Relaxed point defects in CaHfO3 (Pnma)

Each is one defect in a periodic cell, named by the atoms that it adds and removes. Nearby atoms may have rearranged, and its site needn't be the most stable one. Unless it was free, the lattice is the bulk crystal's, which may come from another functional.

O in place of one Hf atom (Ca16Hf15O49, charge -1, atomic moments summing to 0.9 μB), loosely relaxed in r2SCAN:
80
Lattice="0 0 11.11 -5.7349 -7.9681 5.555 5.7349 -7.9681 5.555" pbc="T T T"
Ca -0.272 -1.783 2.629
Hf -2.844 -3.984 2.779
O 1.163 -3.459 3.887
O -1.732 -3.612 4.482
O -0.193 -5.941 5.011
Hf -0.019 -7.944 5.541
O -5.272 -7.382 5.619
Ca -2.5 -5.802 5.576
Hf 0.034 -3.93 5.558
Hf -0.011 -0.019 5.587
Ca 3.36 -6.319 5.654
O 0.235 -1.97 6.18
O -4.157 -7.253 6.464
O 1.734 -4.418 6.629
O 1.65 -7.56 6.716
O -1.279 -7.496 7.158
O -1.185 -4.402 7.193
O 4.487 -7.518 7.449
O -2.73 -9.928 7.713
O 3.067 -9.973 7.83
Ca 0.267 -5.932 8.198
Hf 2.841 -4.005 8.32
Ca -0.269 -10.075 8.366
Hf -2.818 -7.996 8.424
Hf 2.839 -7.952 8.4
Ca -0.37 -1.854 8.69
O -3.102 -5.994 8.839
O 2.568 -5.967 8.954
O -4.619 -8.307 9.387
O 1.142 -3.588 9.404
O 1.149 -11.609 9.476
O 1.103 -8.517 9.459
O -1.645 -11.574 9.97
O -1.742 -8.467 9.978
O -1.734 -3.597 10.012
O 3.971 -8.366 10.109
O -0.271 -6.031 10.45
O 0.063 -14.086 10.634
Ca -3.149 -10.043 11.065
Ca 2.591 -9.97 11.064
Hf 0.024 -7.928 11.086
Hf 0.021 -4.007 11.123
Hf 0.009 -11.852 11.187
Ca 3.172 -6.002 11.2
Ca -2.597 -5.901 11.169
O 0.255 -2.153 11.633
O 0.176 -9.964 11.718
O 1.717 -12.307 12.218
O -4.009 -7.502 12.168
O 1.684 -7.543 12.172
O 1.68 -4.545 12.264
O -1.15 -7.525 12.719
O -1.206 -4.487 12.747
O -1.165 -12.452 12.752
O 4.574 -7.512 12.796
O -2.6 -9.981 13.297
O 3.051 -9.954 13.336
Hf -2.839 -7.953 13.837
Ca 0.282 -6.015 13.833
Ca 0.238 -13.994 13.862
Hf 2.87 -11.933 13.893
Hf 2.85 -7.954 13.912
Hf 2.826 -3.991 13.88
Ca -0.306 -9.94 14.024
O -3.063 -5.982 14.431
O 2.664 -5.949 14.476
O -4.478 -8.435 14.85
O 1.062 -8.294 14.939
O 1.153 -11.535 15.003
O -1.719 -11.511 15.538
O -1.694 -8.379 15.515
O 3.842 -8.357 15.537
O -0.222 -13.931 16.147
Ca -3.316 -9.839 16.48
Ca 2.644 -9.935 16.646
Hf -0.022 -11.934 16.655
O 0.218 -9.938 17.196
O 1.672 -12.349 17.806
O -1.162 -12.331 18.349
Ca 0.332 -13.975 19.339

O in place of one Hf atom (Ca16Hf15O49, charge -3, atomic moments summing to 0.9 μB), loosely relaxed in r2SCAN:
80
Lattice="0 0 11.11 -5.7349 -7.9681 5.555 5.7349 -7.9681 5.555" pbc="T T T"
Ca -0.253 -1.77 2.609
Hf -2.839 -3.996 2.79
O 1.135 -3.524 3.89
O -1.744 -3.637 4.494
O -0.238 -5.989 5.053
Hf -0.024 -7.986 5.572
Ca -2.647 -5.935 5.574
Hf 0.002 -3.967 5.578
Hf -0.013 -0.049 5.561
Ca 3.251 -6.326 5.705
O 0.212 -2.008 6.2
O 1.705 -4.48 6.646
O 1.668 -7.631 6.726
O -3.843 -7.53 6.762
O -1.203 -4.466 7.201
O -1.072 -7.635 7.317
O 4.483 -7.578 7.422
O -2.713 -9.969 7.771
O 3.083 -9.997 7.825
Ca 0.29 -5.944 8.223
Hf 2.85 -4.003 8.324
Ca -0.298 -9.996 8.367
Hf -2.817 -7.956 8.381
Hf 2.855 -7.985 8.41
Hf -2.85 -3.98 8.358
Ca -0.359 -1.81 8.752
O -3.069 -5.968 8.945
O 2.58 -5.992 8.953
O 1.132 -3.618 9.381
O 1.165 -11.576 9.482
O 1.144 -8.54 9.501
O -4.574 -8.406 9.464
O -1.669 -11.421 9.945
O -1.711 -3.601 10.016
O -0.52 -13.875 10.146
O -1.706 -8.464 10.055
O 3.985 -8.425 10.102
O -0.241 -6.045 10.47
O 0.562 -14.062 11
Ca -3.191 -9.979 11.013
Hf -0.049 -11.856 11.144
Ca 2.572 -10.009 11.09
Hf 0.011 -7.963 11.106
Hf 0.043 -4.032 11.116
Ca 3.183 -6.009 11.207
Ca -2.55 -5.948 11.207
O 0.166 -2.168 11.61
O 0.193 -9.979 11.747
O -3.99 -7.548 12.142
O 1.715 -12.258 12.246
O 1.706 -7.551 12.186
O 1.677 -4.558 12.27
O -1.194 -12.51 12.7
O -1.193 -4.49 12.748
O -1.111 -7.536 12.762
O 4.571 -7.527 12.781
O -2.565 -10.015 13.252
O 3.078 -9.956 13.35
Ca 0.325 -14.117 13.625
Hf -2.856 -8.016 13.841
Hf 2.854 -7.946 13.919
Ca 0.27 -6.007 13.867
Hf 2.841 -3.993 13.879
Ca -0.288 -9.949 14.028
O -3.009 -5.996 14.372
O 2.628 -5.955 14.503
O -4.484 -8.374 14.816
O 1.192 -11.483 15.031
O 1.066 -8.311 14.957
O -1.672 -11.551 15.485
O -1.705 -8.391 15.546
O 3.814 -8.384 15.552
O -0.201 -13.973 16.1
Hf -0.015 -11.972 16.624
Ca -3.5 -9.489 16.64
Ca 2.645 -9.96 16.65
O 0.221 -9.984 17.193
O 1.683 -12.387 17.798
O -1.178 -12.391 18.312
Ca 0.415 -14.028 19.204

O in place of one Hf atom (Ca16Hf15O49, charge -5, atomic moments summing to 0.9 μB), loosely relaxed in r2SCAN:
80
Lattice="0 0 11.11 -5.7349 -7.9681 5.555 5.7349 -7.9681 5.555" pbc="T T T"
Ca -0.256 -1.848 2.704
O 1.217 -3.579 3.977
O -1.715 -3.659 4.454
O -0.248 -6.013 5.062
Ca -2.712 -5.901 5.569
Hf 0.018 -3.985 5.6
Ca 3.652 -6.628 5.669
O 0.169 -2.006 6.187
O 1.76 -7.65 6.671
O -3.78 -7.523 6.723
O 1.629 -4.464 6.761
O -1.205 -4.501 7.204
O -1.001 -7.71 7.351
O 4.55 -7.645 7.509
O -2.726 -9.976 7.777
O 3.072 -10 7.823
Ca -0.277 -9.957 8.302
Ca 0.298 -5.97 8.259
Hf -2.862 -4 8.337
Hf 2.876 -4.025 8.327
Hf -2.819 -8.014 8.358
Hf 2.859 -7.996 8.432
Hf -2.721 -12.047 8.524
Ca -0.343 -1.897 8.68
O -3.085 -5.972 8.899
O 2.594 -6.004 8.977
O 1.199 -11.513 9.451
O 1.1 -8.485 9.451
O -4.578 -8.411 9.47
O 1.194 -3.572 9.462
O -1.193 -13.194 9.769
O -1.652 -10.93 9.943
O -1.668 -3.61 9.985
O 3.974 -8.47 10.116
O -1.785 -8.201 10.142
O -0.158 -6.012 10.53
O 0.344 -13.998 10.949
Hf -0.133 -11.94 11.007
Ca -3.234 -9.834 11.046
Ca 2.521 -10.074 11.072
Hf 0.008 -8 11.127
Hf 5.702 -7.971 11.131
Ca -2.519 -6.006 11.152
Hf 0.09 -4.011 11.167
Ca 3.154 -5.929 11.265
O 0.212 -9.959 11.728
O 0.147 -2.141 11.686
O -3.972 -7.608 12.147
O 1.759 -7.608 12.109
O 1.709 -12.236 12.231
O 1.697 -4.484 12.348
O -1.184 -12.44 12.731
O -1.082 -7.522 12.808
O 4.563 -7.517 12.79
O -1.193 -4.482 12.752
O -2.573 -10.01 13.272
O 3.099 -9.988 13.305
Ca 0.383 -14.106 13.49
Hf -2.819 -8.032 13.853
Hf 2.8 -8.001 13.866
Ca 0.246 -5.927 13.881
Hf -2.876 -4.014 13.864
Ca -0.282 -10.059 13.98
O 2.448 -6.061 14.369
O -3.05 -6.011 14.388
O -4.488 -8.415 14.809
O 1.08 -8.427 14.949
O 1.219 -11.497 15.032
O -1.635 -11.566 15.483
O 3.891 -8.444 15.463
O -1.698 -8.403 15.56
O -0.217 -13.981 16.069
Hf 0.009 -12.011 16.648
Ca 2.658 -10.014 16.627
Ca -3.509 -9.531 16.664
Hf 0.013 -7.996 16.669
O 0.255 -9.998 17.172
O 1.763 -12.354 17.717
O -1.185 -12.346 18.279
Ca 0.32 -14.304 19.706

Ca in place of one O atom (Ca17Hf16O47, charge +2), loosely relaxed in r2SCAN:
80
Lattice="0 0 11.11 -5.7349 -7.9681 5.555 5.7349 -7.9681 5.555" pbc="T T T"
Ca -0.339 -2 2.835
O 1.124 -3.542 3.858
O -1.739 -3.544 4.472
O -0.115 -5.976 5.126
Hf -0.036 -3.898 5.497
Ca 3.233 -5.977 5.583
Ca -2.578 -5.976 5.681
O 0.196 -1.972 6.118
O 1.789 -7.676 6.566
O -4.039 -7.577 6.634
O 1.789 -4.277 6.566
O 4.588 -7.579 7.226
O -1.149 -7.507 7.251
O -1.149 -4.444 7.251
Ca 0.767 -5.976 7.5
O -2.624 -9.992 7.741
O 3.053 -9.974 7.793
Hf -3.024 -8.12 8.273
Hf 2.892 -8.011 8.338
Hf 2.822 -11.94 8.379
Ca -0.271 -9.912 8.4
Ca -0.271 -2.042 8.401
O 2.677 -5.977 8.753
Ca -1.203 -5.976 8.996
O -4.606 -8.41 9.441
O 1.141 -11.488 9.461
O 1.173 -8.367 9.473
O 1.174 -3.587 9.474
O -1.718 -11.497 9.993
O 4.024 -8.393 9.993
O -1.723 -8.168 9.951
O -1.722 -3.784 9.951
O -0.219 -13.944 10.555
O -0.126 -5.976 10.848
Ca 2.544 -9.912 11.018
Hf -0.026 -11.941 11.096
Ca -3.157 -9.957 11.079
Hf 5.697 -7.944 11.136
Ca 3.065 -5.976 11.127
Hf 0.004 -7.995 11.176
Hf 0.004 -3.957 11.176
Ca -2.649 -5.976 11.469
O 0.171 -9.963 11.68
O 0.169 -1.989 11.678
O 1.696 -12.343 12.189
O 1.713 -7.581 12.234
O 1.714 -4.371 12.234
O -4.082 -7.552 12.272
O -1.147 -12.342 12.781
O -1.192 -7.594 12.826
O 4.545 -7.521 12.773
O -1.192 -4.358 12.826
O -2.682 -9.946 13.348
O 3.112 -9.928 13.297
Ca 0.215 -13.946 13.824
Hf 2.709 -11.8 13.828
Ca 0.252 -5.977 13.834
Hf -2.843 -11.91 13.893
Ca -0.34 -9.952 13.945
Hf -2.913 -7.98 13.934
Hf 2.864 -7.944 13.896
Hf 2.864 -4.008 13.896
O -3.071 -5.976 14.445
O 2.641 -5.976 14.46
O 1.13 -11.507 14.998
O -4.596 -8.433 15.015
O 1.123 -8.409 14.966
O -1.71 -11.528 15.548
O 4.016 -8.421 15.548
O -1.739 -8.408 15.582
O -0.25 -13.944 16.101
Ca -3.191 -10.009 16.572
Ca 2.579 -9.965 16.633
Hf -0.036 -8.055 16.607
Hf -0.037 -11.976 16.691
Hf 5.709 -7.979 16.65
O 0.196 -9.98 17.228
O 1.653 -12.367 17.827
O -1.19 -12.397 18.328
Ca 0.252 -13.944 19.378

Ca in place of one O atom (Ca17Hf16O47, charge +4), loosely relaxed in r2SCAN:
80
Lattice="0 0 11.11 -5.7349 -7.9681 5.555 5.7349 -7.9681 5.555" pbc="T T T"
Ca -0.307 -2.049 2.86
O 1.169 -3.579 3.913
O -1.713 -3.547 4.488
O -0.211 -5.976 5.084
Ca -2.607 -5.977 5.598
Hf -0.009 -3.965 5.55
Ca 3.155 -5.976 5.667
O 0.213 -1.995 6.111
O 1.689 -7.557 6.69
O 1.689 -4.395 6.69
O -4.09 -7.45 6.774
O 4.521 -7.552 7.149
O -1.277 -7.444 7.299
O -1.278 -4.508 7.298
O -2.624 -10.104 7.583
O 3.081 -9.965 7.806
Ca 0.675 -5.976 7.991
Hf -2.981 -8.349 8.171
Hf 2.908 -7.996 8.329
Hf 2.863 -11.913 8.403
Ca -0.173 -10.031 8.381
Ca -0.174 -1.923 8.381
O 2.784 -5.976 8.838
Ca -1.707 -5.975 9.061
O -4.543 -8.422 9.43
O 1.211 -11.51 9.52
O 1.181 -8.389 9.455
O 1.182 -3.563 9.457
O -1.667 -11.436 9.926
O -1.832 -8.122 9.926
O -1.831 -3.828 9.925
O 4.08 -8.373 9.957
O -0.22 -13.944 10.538
O -0.145 -5.976 10.49
Ca 2.553 -9.844 10.894
Hf -0.032 -11.946 11.094
Ca -3.144 -9.926 11.094
Hf 0.015 -7.966 11.133
Hf 0.015 -3.986 11.133
Ca 3.157 -5.976 11.16
O 0.184 -9.945 11.657
Ca -2.604 -5.977 11.739
O 0.184 -2.007 11.657
O 1.658 -7.499 12.244
O 1.658 -4.451 12.244
O 1.644 -12.471 12.329
O -4.071 -7.612 12.303
O -1.216 -12.368 12.703
O 4.543 -7.488 12.733
O -1.174 -7.556 12.782
O -1.175 -4.397 12.781
O 3.11 -9.816 13.138
O -2.654 -9.955 13.361
Hf 2.753 -11.571 13.725
Ca 0.073 -13.943 13.772
Hf -2.828 -11.925 13.885
Hf 2.873 -7.884 13.894
Ca 0.258 -5.976 13.876
Hf 2.873 -4.068 13.894
Ca -0.307 -9.903 13.97
Hf -2.872 -8.008 13.958
O -3.022 -5.976 14.336
O 2.665 -5.976 14.51
O 1.192 -11.5 14.986
O 1.168 -8.373 15.022
O -4.525 -8.411 15.074
O -1.654 -11.548 15.512
O 4.068 -8.483 15.482
O -1.713 -8.405 15.598
O -0.084 -13.945 16.08
Ca -3.181 -10.076 16.449
Ca 2.591 -9.994 16.649
Hf 5.703 -7.974 16.649
Hf 0.004 -15.927 16.675
Hf 0.004 -11.962 16.675
Hf -0.009 -7.987 16.66
O 0.214 -9.957 17.221
O 1.664 -12.309 17.857
O -1.193 -12.434 18.287
Ca 0.268 -13.944 19.361

Ca in place of one O atom (Ca17Hf16O47, charge -2), loosely relaxed in r2SCAN:
80
Lattice="0 0 11.11 -5.7349 -7.9681 5.555 5.7349 -7.9681 5.555" pbc="T T T"
Hf -2.858 -3.98 2.843
Ca -0.291 -2.041 2.883
O 1.216 -3.587 3.913
O -1.687 -3.482 4.472
O -0.25 -5.953 5.013
Hf 0.037 -7.932 5.586
Ca 3.099 -5.994 5.612
Hf -0.018 -3.97 5.584
Ca -2.576 -5.931 5.763
O 0.302 -1.976 6.129
O -3.967 -7.647 6.636
O 1.753 -7.561 6.67
O 1.549 -4.497 6.73
O 4.575 -7.569 7.215
O -1.198 -4.349 7.208
O -1.022 -7.62 7.274
O -2.589 -10.003 7.638
O 3.072 -9.95 7.818
Hf -2.713 -8.068 8.321
Ca 0.197 -5.883 8.298
Hf 2.815 -3.973 8.32
Ca -0.196 -9.979 8.397
Hf 2.878 -7.939 8.368
Ca -0.296 -2.053 8.396
O -2.775 -6.079 8.72
O 2.577 -5.974 8.926
O 1.244 -11.448 9.522
O -4.507 -8.446 9.467
O 1.185 -8.409 9.498
O 1.115 -3.539 9.506
O -1.59 -11.442 9.79
O -1.668 -8.503 10.017
O 4.07 -8.388 10.005
O -1.713 -3.559 10.064
O -0.199 -13.968 10.526
O -0.273 -5.986 10.601
Hf -0.037 -11.988 11.068
Ca -3.043 -10.09 11.079
Ca 2.543 -9.953 11.067
Hf -5.697 -7.973 11.146
Hf -0.014 -7.965 11.124
Ca -2.723 -5.8 11.052
Hf 0.007 -0.013 11.101
Ca 3.214 -5.958 11.173
Hf -0.013 -3.989 11.151
O 0.15 -9.968 11.74
O 0.189 -1.993 11.705
O 1.722 -7.569 12.212
O -4.023 -7.429 12.249
O 1.692 -4.445 12.21
O 1.619 -12.402 12.317
O -1.577 -12.294 12.376
O 4.605 -7.523 12.762
O -1.125 -7.564 12.85
O -1.14 -4.381 12.853
O 3.175 -9.922 13.296
O -2.733 -9.903 13.397
Ca 0.635 -14.512 13.905
Hf 2.902 -7.982 13.866
Hf -2.913 -7.891 13.909
Ca 0.343 -5.957 13.859
Ca -0.046 -12.164 14.006
Hf 2.761 -11.926 13.995
Ca -0.362 -9.536 13.989
O 2.724 -5.967 14.415
O -3.085 -5.954 14.573
O -4.591 -8.403 14.984
O 1.184 -8.192 14.999
O -1.651 -11.513 15.535
O 4.048 -8.389 15.542
O -1.697 -8.355 15.582
O -0.21 -13.978 16.029
Ca -3.166 -9.977 16.512
Ca 2.628 -9.899 16.628
Hf 0.094 -11.893 16.693
O 0.285 -9.926 17.22
O 1.656 -12.406 17.953
O -1.192 -12.478 18.254
Ca 0.266 -13.914 19.356
Hf -2.823 -11.957 19.381

Ca in place of one O atom (Ca17Hf16O47, charge -4, atomic moments summing to 1.4 μB), loosely relaxed in r2SCAN:
80
Lattice="0 0 11.11 -5.7349 -7.9681 5.555 5.7349 -7.9681 5.555" pbc="T T T"
Hf -2.864 -4.057 2.831
Ca -0.318 -2.054 2.841
O 1.135 -3.676 3.843
O -1.757 -3.581 4.536
O -0.282 -5.965 5.042
Ca 3.032 -6.156 5.518
Hf 0.012 -8 5.642
Hf -0.033 -4.006 5.614
Hf 0.012 -0.062 5.581
Ca -2.572 -5.849 5.823
O 0.355 -2.039 6.11
O -4.041 -7.498 6.656
O 1.668 -4.504 6.67
O 1.666 -7.502 6.854
O 4.554 -7.713 7.218
O -1.133 -4.428 7.247
O -1.154 -7.555 7.284
O -2.645 -9.957 7.672
O 3.037 -10.009 7.895
Hf -2.862 -7.992 8.31
Ca 0.247 -5.972 8.279
Hf 2.844 -4.129 8.335
Ca -0.264 -10.019 8.381
Hf 2.859 -8.002 8.42
Ca -0.235 -2.115 8.397
O -3.008 -6.009 8.774
O 2.658 -6.053 9.048
O 1.138 -11.567 9.442
O -4.617 -8.402 9.383
O 1.147 -8.458 9.491
O 1.196 -3.613 9.477
O -1.736 -11.475 9.942
O -1.777 -8.412 9.987
O -1.642 -3.495 10.035
O 4.026 -8.463 10.07
O -0.226 -14.043 10.433
O -0.269 -5.947 10.527
Hf -0.087 -12.091 11
Ca -3.079 -9.991 11.125
Ca 2.446 -10.027 11.089
Hf -0.071 -7.929 11.069
Ca -2.685 -5.972 11.086
Hf -0.006 -3.993 11.119
Ca 3.303 -5.959 11.305
O 0.016 -9.978 11.627
O 0.287 -2.021 11.708
O -4.018 -7.609 12.226
O 1.717 -4.454 12.203
O 1.539 -12.258 12.29
O 1.594 -7.646 12.32
O -1.367 -12.731 12.573
O -1.288 -7.319 12.687
O 4.611 -7.553 12.759
O -1.095 -4.318 12.877
O 3.409 -9.986 13.143
O -2.588 -10.037 13.388
Ca -0.224 -11.163 13.657
Ca 0.001 -8.776 13.819
Ca 0.33 -14.187 13.897
Hf 2.912 -8.128 13.884
Hf -2.841 -7.959 13.926
Ca 0.412 -5.775 13.914
Hf 2.675 -11.811 14.08
O 2.825 -5.962 14.287
O -3.098 -6.01 14.588
O -4.513 -8.54 15.042
O 1.416 -7.897 15.302
O -1.659 -11.693 15.524
O 4.111 -8.483 15.547
O -1.636 -8.383 15.566
O -0.134 -14.028 16.193
Hf 0.224 -11.926 16.483
Ca -3.083 -10.048 16.464
Hf -5.69 -8.026 16.641
Ca 2.656 -9.888 16.703
O 0.33 -9.947 17.307
O 1.732 -12.486 17.892
O -1.131 -12.33 18.305
Ca 0.283 -13.924 19.249
Hf -2.804 -11.951 19.372

Ca in place of one O atom (Ca17Hf16O47, charge +3, atomic moments summing to 0.4 μB), loosely relaxed in r2SCAN:
80
Lattice="0 0 11.11 -5.7349 -7.9681 5.555 5.7349 -7.9681 5.555" pbc="T T T"
Ca -0.333 -2.002 2.838
O 1.131 -3.551 3.867
O -1.738 -3.546 4.482
O -0.136 -5.976 5.136
Hf -0.029 -3.909 5.501
Ca -2.585 -5.976 5.63
Ca 3.216 -5.977 5.613
O 0.197 -1.977 6.113
O 1.76 -7.652 6.593
O 1.761 -4.3 6.593
O -4.065 -7.506 6.692
O 4.566 -7.561 7.209
O -1.204 -7.482 7.264
O -1.205 -4.469 7.263
Ca 0.725 -5.976 7.578
O -2.632 -10.019 7.693
O 3.056 -9.966 7.801
Hf -2.997 -8.204 8.235
Hf 2.892 -7.998 8.337
Hf 2.833 -11.923 8.387
Ca -0.226 -9.972 8.39
Ca -0.226 -1.983 8.39
O 2.671 -5.976 8.774
Ca -1.344 -5.975 9.033
O -4.58 -8.412 9.44
O 1.166 -11.498 9.49
O 1.169 -8.386 9.469
O 1.17 -3.566 9.47
O -1.758 -8.129 9.943
O -1.757 -3.822 9.943
O -1.702 -11.474 9.974
O 4.038 -8.377 9.981
O -0.228 -13.944 10.547
O -0.134 -5.976 10.786
Ca 2.547 -9.875 10.968
Hf -0.029 -11.945 11.102
Ca -3.157 -9.954 11.092
Hf 5.716 -7.943 11.125
Ca 3.094 -5.976 11.133
Hf 0.012 -7.989 11.168
Hf 0.012 -3.964 11.168
Ca -2.6 -5.976 11.592
O 0.179 -9.963 11.68
O 0.178 -1.99 11.679
O 1.67 -12.415 12.247
O 1.702 -7.56 12.238
O 1.702 -4.391 12.238
O -4.078 -7.571 12.282
O -1.169 -12.36 12.763
O -1.189 -7.589 12.818
O 4.544 -7.515 12.761
O -1.189 -4.364 12.818
O 3.104 -9.901 13.248
O -2.679 -9.954 13.356
Ca 0.211 -13.944 13.794
Hf 2.737 -11.716 13.79
Ca 0.251 -5.977 13.845
Hf -2.843 -11.922 13.893
Ca -0.333 -9.95 13.948
Hf -2.903 -7.998 13.941
Hf 2.869 -7.92 13.896
Hf 2.869 -4.032 13.897
O -3.046 -5.976 14.389
O 2.642 -5.976 14.48
O 1.157 -11.506 14.996
O -4.57 -8.422 15.043
O 1.13 -8.4 14.976
O -1.696 -11.544 15.536
O 4.032 -8.446 15.529
O -1.739 -8.406 15.592
O -0.2 -13.944 16.087
Ca -3.187 -10.045 16.523
Ca 2.579 -9.967 16.647
Hf -0.03 -8.044 16.611
Hf -0.019 -11.978 16.679
Hf 5.706 -7.976 16.656
O 0.197 -9.975 17.223
O 1.658 -12.348 17.837
O -1.191 -12.405 18.315
Ca 0.259 -13.944 19.37

Ca in place of one O atom (Ca17Hf16O47, charge +1, atomic moments summing to 0.8 μB), loosely relaxed in r2SCAN:
80
Lattice="0 0 11.11 -5.7349 -7.9681 5.555 5.7349 -7.9681 5.555" pbc="T T T"
Ca -0.337 -1.998 2.83
O 1.129 -3.536 3.856
O -1.737 -3.534 4.466
O -0.111 -5.976 5.117
Hf -0.037 -3.894 5.495
Ca 3.226 -5.976 5.577
Ca -2.574 -5.977 5.686
O 0.202 -1.969 6.119
O 1.785 -7.671 6.576
O -4.039 -7.564 6.629
O 1.786 -4.279 6.576
O 4.585 -7.57 7.232
O -1.138 -7.516 7.229
O -1.135 -4.433 7.228
Ca 0.705 -5.974 7.524
O -2.585 -10.01 7.734
O 3.056 -9.972 7.79
Hf -3.035 -8.123 8.284
Hf 2.885 -8.003 8.34
Hf 2.826 -11.938 8.376
Ca -0.282 -9.909 8.406
Ca -0.282 -2.045 8.405
O 2.645 -5.976 8.776
Ca -1.285 -5.977 8.996
O -4.619 -8.415 9.448
O 1.137 -11.499 9.456
O 1.202 -8.414 9.489
O 1.202 -3.538 9.489
O -1.72 -11.521 10.002
O 4.028 -8.391 9.993
O -1.707 -8.268 9.96
O -1.712 -3.694 9.96
O -0.224 -13.944 10.557
O -0.129 -5.977 10.862
Ca 2.542 -9.902 11.026
Hf -0.022 -11.94 11.104
Ca -3.146 -9.97 11.075
Hf -0.012 -7.995 11.143
Hf 5.699 -7.943 11.135
Ca 3.063 -5.976 11.139
Hf -0.011 -3.959 11.143
Ca -2.659 -5.975 11.455
O 0.18 -9.974 11.692
O 0.177 -1.98 11.689
O 1.696 -12.363 12.185
O 1.718 -7.588 12.228
O 1.718 -4.364 12.228
O -4.08 -7.547 12.274
O -1.15 -12.352 12.787
O -1.194 -7.597 12.821
O 4.552 -7.508 12.773
O -1.194 -4.354 12.821
O -2.677 -9.948 13.346
O 3.152 -9.909 13.289
Ca 0.233 -13.946 13.825
Hf 2.698 -11.796 13.836
Ca 0.259 -5.977 13.802
Hf -2.849 -11.917 13.895
Ca -0.337 -9.953 13.942
Hf -2.909 -7.982 13.93
Hf 2.866 -7.95 13.886
Hf 2.866 -4.002 13.887
O -3.065 -5.976 14.45
O 2.637 -5.976 14.454
O 1.118 -11.502 15.006
O -4.6 -8.421 15.008
O 1.127 -8.413 14.965
O -1.707 -11.529 15.549
O -1.737 -8.417 15.576
O 4.013 -8.401 15.557
O -0.257 -13.944 16.097
Ca -3.193 -10.017 16.582
Ca 2.588 -9.953 16.63
Hf -0.037 -8.057 16.606
Hf -0.036 -11.976 16.69
Hf 5.713 -7.981 16.658
O 0.202 -9.981 17.23
O 1.654 -12.372 17.83
O -1.183 -12.411 18.327
Ca 0.255 -13.944 19.387

Ca in place of one O atom (Ca17Hf16O47, charge -1, atomic moments summing to 2 μB), loosely relaxed in r2SCAN:
80
Lattice="0 0 11.11 -5.7349 -7.9681 5.555 5.7349 -7.9681 5.555" pbc="T T T"
Ca -0.242 -2.018 2.941
O 1.289 -3.599 3.966
O -1.633 -3.421 4.408
O -0.237 -5.957 4.987
Ca 3.062 -5.903 5.572
Hf -0.058 -3.967 5.582
Ca -2.593 -5.948 5.757
O 0.276 -2.01 6.184
O -3.884 -7.712 6.623
O 1.848 -7.635 6.569
O 1.458 -4.556 6.805
O -1.354 -4.325 7.109
O -0.949 -7.62 7.246
O 4.68 -7.342 7.316
O -2.52 -10.029 7.635
O 3.1 -9.912 7.813
Ca -0.109 -10.004 8.312
Hf -2.581 -8.136 8.34
Hf 2.873 -7.917 8.337
Hf 2.561 -3.772 8.292
Hf 2.884 -11.918 8.389
Ca -0.05 -5.81 8.357
Ca -0.421 -1.944 8.433
Ca -4.721 -6.615 8.461
O -2.585 -6.065 8.829
O 2.669 -5.895 8.878
O 1.25 -8.361 9.485
O 1.04 -3.425 9.516
O 1.293 -11.414 9.592
O -4.352 -8.53 9.583
O -1.504 -11.463 9.752
O -1.535 -8.555 10.017
O 4.136 -8.397 9.954
O -1.707 -3.58 10.03
O -0.24 -13.902 10.539
O -0.195 -5.951 10.662
Ca -3.024 -10.08 10.997
Hf 0.022 -15.864 11.132
Hf 0.012 -11.903 11.103
Ca 2.647 -9.868 11.064
Hf 0.047 -7.955 11.149
Hf -5.666 -8.008 11.167
Ca 3.189 -5.927 11.202
Ca -2.597 -5.834 11.172
Hf -0.047 -3.922 11.193
O 0.292 -9.938 11.745
O 0.128 -1.935 11.741
O 1.79 -7.532 12.19
O 1.69 -4.371 12.209
O -1.639 -12.01 12.344
O -4.044 -7.363 12.283
O 1.43 -12.612 12.44
O 4.616 -7.654 12.807
O -1.139 -7.554 12.817
O -1.152 -4.39 12.855
O -2.835 -9.824 13.342
O 2.976 -9.968 13.399
Ca 0.333 -5.959 13.84
Hf 2.867 -7.97 13.89
Hf -2.891 -7.849 13.922
Ca -0.912 -13.204 13.983
Ca -0.381 -9.81 13.975
Hf 2.614 -11.938 14.071
O 2.722 -5.968 14.399
O -3.08 -5.905 14.57
O 1.124 -8.247 14.912
O -4.592 -8.334 15.025
O -1.691 -11.524 15.359
O -1.696 -8.362 15.557
O 4.057 -8.354 15.568
O -0.219 -14.032 16.056
Hf 0.197 -11.957 16.486
Ca -3.156 -9.903 16.564
Hf 0.054 -7.949 16.633
Ca 2.664 -9.874 16.666
O 0.271 -9.961 17.078
O 1.659 -12.339 17.933
O -1.185 -12.482 18.167
Ca 0.241 -13.906 19.331
Hf -2.766 -11.962 19.348
